Relaxed surfaces of CdTe2Tl2 (Ibam)

Miller indices refer to the conventional cell with roughly a = 7.3 Å, b = 13.2 Å, c = 7.0 Å. A slab's termination, or an adsorbate's site, needn't be the most stable one. Unless it was free, the lattice is the bulk crystal's, which may come from another functional.

A (010) slab with H added as an adsorbate (2 Cd, 1 H, 4 Te and 4 Tl atoms), relaxed in RPBE with the first 6 atoms held:
11
Lattice="7.3133 0 0 0 7.6676 0 0 0 18.355" pbc="T T F"
Tl 3.657 1.264 6.148
Tl 0 6.404 6.148
Te 0 2.142 6.382
Te 3.657 5.526 6.382
Cd 1.828 3.834 7.928
Cd 5.485 3.834 7.928
H 1.432 1.037 5.969
Te 3.598 2.094 9.461
Te 0.032 5.544 9.469
Tl 3.6 6.409 9.724
Tl 0.004 1.264 9.799

A (010) slab with H added as an adsorbate (2 Cd, 1 H, 4 Te and 4 Tl atoms), relaxed in RPBE with the first 6 atoms held:
11
Lattice="7.3133 0 0 0 7.6676 0 0 0 18.355" pbc="T T F"
Tl 3.657 1.264 6.148
Tl 0 6.404 6.148
Te 0 2.142 6.382
Te 3.657 5.526 6.382
Cd 1.828 3.834 7.928
Cd 5.485 3.834 7.928
H 3.773 0.8 8.717
Te 0.007 5.474 9.574
Tl 0.023 1.167 9.796
Te 3.67 2.05 9.852
Tl 3.62 5.986 9.95

A (010) slab with H added as an adsorbate (2 Cd, 1 H, 4 Te and 4 Tl atoms), relaxed in RPBE with the first 6 atoms held:
11
Lattice="7.3133 0 0 0 7.6676 0 0 0 18.355" pbc="T T F"
Tl 3.657 1.264 6.148
Tl 0 6.404 6.148
Te 0 2.142 6.382
Te 3.657 5.526 6.382
Cd 1.828 3.834 7.928
Cd 5.485 3.834 7.928
H 0.069 1.116 7.724
Te 7.275 5.708 9.396
Te 3.681 2.065 9.458
Tl 3.594 6.409 9.756
Tl 6.918 1.168 10.511

A (010) slab with H added as an adsorbate (2 Cd, 1 H, 4 Te and 4 Tl atoms), relaxed in RPBE with the first 6 atoms held:
11
Lattice="7.3133 0 0 0 7.6676 0 0 0 18.355" pbc="T T F"
Tl 3.657 1.264 6.148
Tl 0 6.404 6.148
Te 0 2.142 6.382
Te 3.657 5.526 6.382
Cd 1.828 3.834 7.928
Cd 5.485 3.834 7.928
H 2.688 2.838 9.491
Te 7.251 5.581 9.461
Tl 0.254 1.18 9.745
Te 4.223 1.86 9.707
Tl 3.726 6.215 9.843

A (010) slab (2 Cd, 4 Te and 4 Tl atoms), relaxed in RPBE with the first 6 atoms held:
10
Lattice="7.3133 0 0 0 7.6676 0 0 0 18.355" pbc="T T F"
Tl 3.657 1.264 6.148
Tl 0 6.404 6.148
Te 0 2.142 6.382
Te 3.657 5.526 6.382
Cd 1.828 3.834 7.928
Cd 5.485 3.834 7.928
Te 3.671 2.142 9.48
Te 0.003 5.514 9.481
Tl 7.29 1.263 9.703
Tl 3.657 6.406 9.697
